Relaxed point defects in GaN (P63mc)

Each is one defect in a periodic cell, named by the atoms that it adds and removes. Nearby atoms may have rearranged, and its site needn't be the most stable one. Unless it was free, the lattice is the bulk crystal's, which may come from another functional.

One interstitial F atom (FGa36N36, charge +1), loosely relaxed in HSE06:
73
Lattice="9.5494 0 0 4.7747 8.27 0 0 0 10.3669" pbc="T T T"
Ga 6.387 1.832 0.009
Ga 4.801 4.594 0.008
N 10.096 2.115 1.752
N 3.141 1.858 1.933
F 8.556 1.925 1.88
N 11.222 4.671 1.932
N 6.361 7.333 1.949
N 6.211 1.814 1.976
N 4.801 4.595 1.962
N 7.991 4.571 1.959
N 9.532 7.341 1.961
N 12.726 7.337 1.963
Ga 1.68 0.831 2.648
Ga 4.662 0.903 2.605
Ga 3.212 3.69 2.591
Ga 6.375 3.658 2.606
Ga 9.658 3.857 2.621
Ga 4.775 6.42 2.608
Ga 7.951 6.406 2.589
Ga 11.129 6.427 2.599
Ga 7.504 0.674 2.798
N 3.196 3.674 4.541
N 9.569 3.675 4.536
N 7.962 6.421 4.54
N 1.588 0.898 4.559
N 4.761 0.909 4.556
N 7.921 0.895 4.609
N 6.376 3.663 4.555
N 4.775 6.424 4.555
N 11.146 6.438 4.553
Ga 3.185 1.846 5.193
Ga 9.548 1.834 5.168
Ga 6.33 1.851 5.238
Ga 4.787 4.587 5.195
Ga 7.96 4.589 5.183
Ga 11.168 4.597 5.194
Ga 6.371 7.32 5.195
Ga 9.545 7.343 5.196
Ga 12.744 7.313 5.241
N 3.201 1.839 7.128
N 9.562 1.836 7.123
N 4.79 4.587 7.148
N 7.962 4.588 7.128
N 11.165 4.601 7.132
N 6.377 7.324 7.132
N 9.556 7.344 7.143
N 6.37 1.832 7.168
N 12.746 7.345 7.169
Ga 1.624 0.894 7.716
Ga 9.566 3.697 7.73
Ga 4.779 0.908 7.785
Ga 7.969 0.918 7.777
Ga 3.2 3.673 7.776
Ga 6.379 3.672 7.793
Ga 4.788 6.42 7.791
Ga 7.971 6.421 7.779
Ga 11.147 6.436 7.785
N 1.67 0.886 9.652
N 4.805 0.914 9.732
N 8.022 0.951 9.745
N 3.211 3.68 9.729
N 9.59 3.725 9.676
N 4.793 6.433 9.744
N 7.979 6.423 9.732
N 11.171 6.462 9.733
N 6.394 3.67 9.751
Ga 9.68 1.879 10.14
Ga 3.215 1.839 10.338
Ga 11.183 4.626 10.343
Ga 6.39 7.343 10.349
Ga 7.987 4.588 10.361
Ga 9.563 7.35 10.364
Ga 12.764 7.376 10.362

One interstitial F atom (FGa36N36, atomic moments summing to 0.7 μB), loosely relaxed in HSE06:
73
Lattice="9.5494 0 0 4.7747 8.27 0 0 0 10.3669" pbc="T T T"
Ga 6.379 1.838 0.005
N 6.739 7.533 1.744
N 3.245 1.889 1.924
N 9.561 1.903 1.892
N 4.788 4.606 1.945
N 7.95 4.597 1.939
N 11.132 4.591 1.946
N 12.589 7.304 1.892
N 9.524 7.366 1.93
N 6.389 1.836 1.952
Ga 4.797 0.931 2.585
Ga 8.004 0.889 2.575
Ga 1.641 1.025 2.581
Ga 3.173 3.672 2.591
Ga 6.377 3.665 2.597
Ga 9.538 3.68 2.573
Ga 7.996 6.397 2.606
Ga 11.056 6.418 2.582
Ga 4.445 6.282 2.737
F 4.995 8.031 3.078
N 4.787 0.919 4.536
N 7.954 0.909 4.549
N 3.181 3.669 4.54
N 6.363 3.657 4.546
N 9.541 3.677 4.528
N 7.931 6.429 4.537
N 11.115 6.427 4.536
N 1.654 0.963 4.573
N 4.714 6.312 4.657
Ga 6.323 7.358 5.149
Ga 3.212 1.845 5.202
Ga 6.382 1.822 5.181
Ga 9.561 1.833 5.162
Ga 4.772 4.52 5.248
Ga 7.948 4.584 5.173
Ga 11.135 4.586 5.171
Ga 12.703 7.347 5.213
Ga 9.531 7.358 5.171
N 3.2 1.846 7.147
N 6.367 1.832 7.136
N 9.54 1.839 7.118
N 7.947 4.585 7.119
N 11.139 4.587 7.121
N 6.351 7.351 7.114
N 9.539 7.353 7.116
N 4.775 4.567 7.182
N 12.713 7.347 7.154
Ga 1.592 0.931 7.73
Ga 7.951 6.426 7.729
Ga 4.78 0.916 7.774
Ga 7.957 0.919 7.77
Ga 3.172 3.674 7.79
Ga 6.372 3.661 7.789
Ga 9.543 3.676 7.752
Ga 4.765 6.425 7.752
Ga 11.119 6.422 7.759
N 4.786 0.924 9.723
N 7.965 0.92 9.72
N 1.602 0.958 9.673
N 3.185 3.697 9.735
N 6.371 3.678 9.738
N 9.548 3.694 9.698
N 4.777 6.449 9.718
N 7.972 6.427 9.671
N 11.124 6.428 9.699
Ga 6.385 7.378 10.235
Ga 3.197 1.853 10.343
Ga 9.556 1.86 10.334
Ga 4.782 4.612 10.35
Ga 7.961 4.604 10.349
Ga 12.709 7.345 10.334
Ga 9.544 7.355 10.34
Ga 11.134 4.601 10.357
